Relaxed crystal structures

Nb3O7Cl (Pnma), relaxed in r2SCAN:
{"group": "Pnma", "cell": {"a": 15.595, "b": 10.953, "c": 3.847}, "sites": [["Nb", "4c", 0.0307, 0.25, 0.0475], ["Nb", "8d", 0.164, 0.5361, 0.0011], ["O", "4c", 0.0242, 0.25, 0.5138], ["O", "8d", 0.0668, 0.6253, 0.9943], ["O", "8d", 0.1138, 0.1163, 0.0057], ["O", "8d", 0.2001, 0.5298, 0.5022], ["Cl", "4c", 0.2588, 0.25, 0.5067]]}

RbNbWO6 (P212121), relaxed in r2SCAN:
{"group": "P2_12_12_1", "cell": {"a": 9.093, "b": 7.943, "c": 9.55}, "sites": [["W", "4a", -0.0029, 0.14, 0.9699], ["Nb", "4a", 0.153, 0.4645, 0.1964], ["Rb", "4a", 0.1441, 0.1492, 0.6009], ["O", "4a", -0.024, 0.3262, 0.8771], ["O", "4a", -0.0797, 0.1297, 0.4011], ["O", "4a", 0.0747, 0.2571, 0.1331], ["O", "4a", 0.8848, 0.0129, 0.1132], ["O", "4a", 0.3557, 0.472, 0.1546], ["O", "4a", 0.6567, 0.4564, 0.0885]]}

RbNbWO6 (P212121), no spin, relaxed in r2SCAN:
{"group": "P2_12_12_1", "cell": {"a": 7.323, "b": 7.413, "c": 10.342}, "sites": [["W", "4a", 0.0179, -0.0272, 0.2575], ["Nb", "4a", 0.2337, 0.2763, 0.5061], ["Rb", "4a", -0.0071, 0.2929, 0.8608], ["O", "4a", 0.0046, 0.2448, 0.1867], ["O", "4a", -0.0114, 0.2484, 0.5648], ["O", "4a", 0.1752, 0.062, 0.3783], ["O", "4a", 0.8104, 0.0573, 0.3664], ["O", "4a", 0.1734, 0.4458, 0.3755], ["O", "4a", 0.8078, 0.4312, 0.3658]]}

K2Nb2Si3O12 (P213), relaxed in r2SCAN:
{"group": "P2_13", "cell": {"a": 10.163}, "sites": [["K", "4a", 0.0724, 0.0724, 0.0724], ["K", "4a", 0.2954, 0.2954, 0.2954], ["Nb", "4a", 0.5867, 0.5867, 0.5867], ["Nb", "4a", 0.8633, 0.8633, 0.8633], ["Si", "12b", 0.6275, 0.4521, 0.2748], ["O", "12b", 0.6462, 0.5017, 0.4249], ["O", "12b", 0.7648, 0.4748, 0.1974], ["O", "12b", 0.579, 0.3002, 0.2722], ["O", "12b", 0.5196, 0.5417, 0.1974]]}

Na2Nb2Si3O12 (P213), relaxed in r2SCAN:
{"group": "P2_13", "cell": {"a": 10.137}, "sites": [["Na", "4a", 0.1139, 0.1139, 0.1139], ["Na", "4a", 0.3368, 0.3368, 0.3368], ["Nb", "4a", 0.5877, 0.5877, 0.5877], ["Nb", "4a", 0.8686, 0.8686, 0.8686], ["Si", "12b", 0.63, 0.4502, 0.2773], ["O", "12b", 0.6468, 0.5005, 0.4279], ["O", "12b", 0.772, 0.4739, 0.2097], ["O", "12b", 0.5757, 0.2998, 0.2781], ["O", "12b", 0.5236, 0.5399, 0.1968]]}

BaNb2Si3O12 (P213), relaxed in r2SCAN:
{"group": "P2_13", "cell": {"a": 10.172}, "sites": [["Ba", "4a", 0.0766, 0.0766, 0.0766], ["Nb", "4a", 0.5887, 0.5887, 0.5887], ["Nb", "4a", 0.8646, 0.8646, 0.8646], ["Si", "12b", 0.6258, 0.4508, 0.2772], ["O", "12b", 0.6481, 0.5034, 0.4268], ["O", "12b", 0.7693, 0.4708, 0.2076], ["O", "12b", 0.5818, 0.2985, 0.278], ["O", "12b", 0.5229, 0.5337, 0.1896]]}

CsNbWO6 (P212121), relaxed in r2SCAN:
{"group": "P2_12_12_1", "cell": {"a": 7.349, "b": 7.41, "c": 10.405}, "sites": [["W", "4a", 0.0187, -0.0244, 0.256], ["Nb", "4a", 0.2464, 0.2758, 0.5009], ["Cs", "4a", -0.0052, 0.255, 0.8692], ["O", "4a", -0.0004, 0.2462, 0.1884], ["O", "4a", -0.0025, 0.2503, 0.5621], ["O", "4a", 0.1811, 0.0636, 0.3733], ["O", "4a", 0.8177, 0.0576, 0.3708], ["O", "4a", 0.1788, 0.4437, 0.3717], ["O", "4a", 0.8141, 0.4341, 0.3705]]}

K2Nb2Si3O12 (P213), relaxed in PBEsol:
{"group": "P2_13", "cell": {"a": 10.175}, "sites": [["K", "4a", 0.0731, 0.0731, 0.0731], ["K", "4a", 0.2981, 0.2981, 0.2981], ["Nb", "4a", 0.587, 0.587, 0.587], ["Nb", "4a", 0.8642, 0.8642, 0.8642], ["Si", "12b", 0.6277, 0.4513, 0.2753], ["O", "12b", 0.6462, 0.5022, 0.4256], ["O", "12b", 0.7654, 0.4742, 0.1979], ["O", "12b", 0.5785, 0.2991, 0.2734], ["O", "12b", 0.5195, 0.5407, 0.1968]]}

K2Nb2Si3O12 (C2/c), relaxed in r2SCAN:
{"group": "C2/c", "cell": {"a": 15.638, "b": 8.808, "c": 9.308, "beta": 123.72}, "sites": [["K", "4d", 0.25, 0.25, 0.5], ["K", "4e", 0.5, 0.9017, 0.25], ["Nb", "8f", 0.1061, 0.2473, 0.0572], ["Si", "4e", 0, 0.038, 0.25], ["Si", "8f", 0.3565, 0.1152, 0.2574], ["O", "8f", 0.1447, 0.434, 0.208], ["O", "8f", 0.4269, 0.4312, 0.0822], ["O", "8f", 0.2509, 0.1899, 0.2161], ["O", "8f", 0.3676, 0.1362, 0.0939], ["O", "8f", 0.459, 0.1859, 0.427], ["O", "8f", 0.073, 0.1443, 0.2168]]}

K2Nb2Si3O12 (P-6), relaxed in r2SCAN:
{"group": "P-6", "cell": {"a": 6.731, "c": 7.741}, "sites": [["K", "2h", "1/3", "2/3", 0.2871], ["Nb", "2i", "2/3", "1/3", 0.3237], ["Si", "3j", 0.284, 0.2142, 0], ["O", "3j", 0.0615, 0.2514, 0], ["O", "3k", 0.5639, 0.4784, 0.5], ["O", "6l", 0.4257, 0.3312, 0.1738]]}
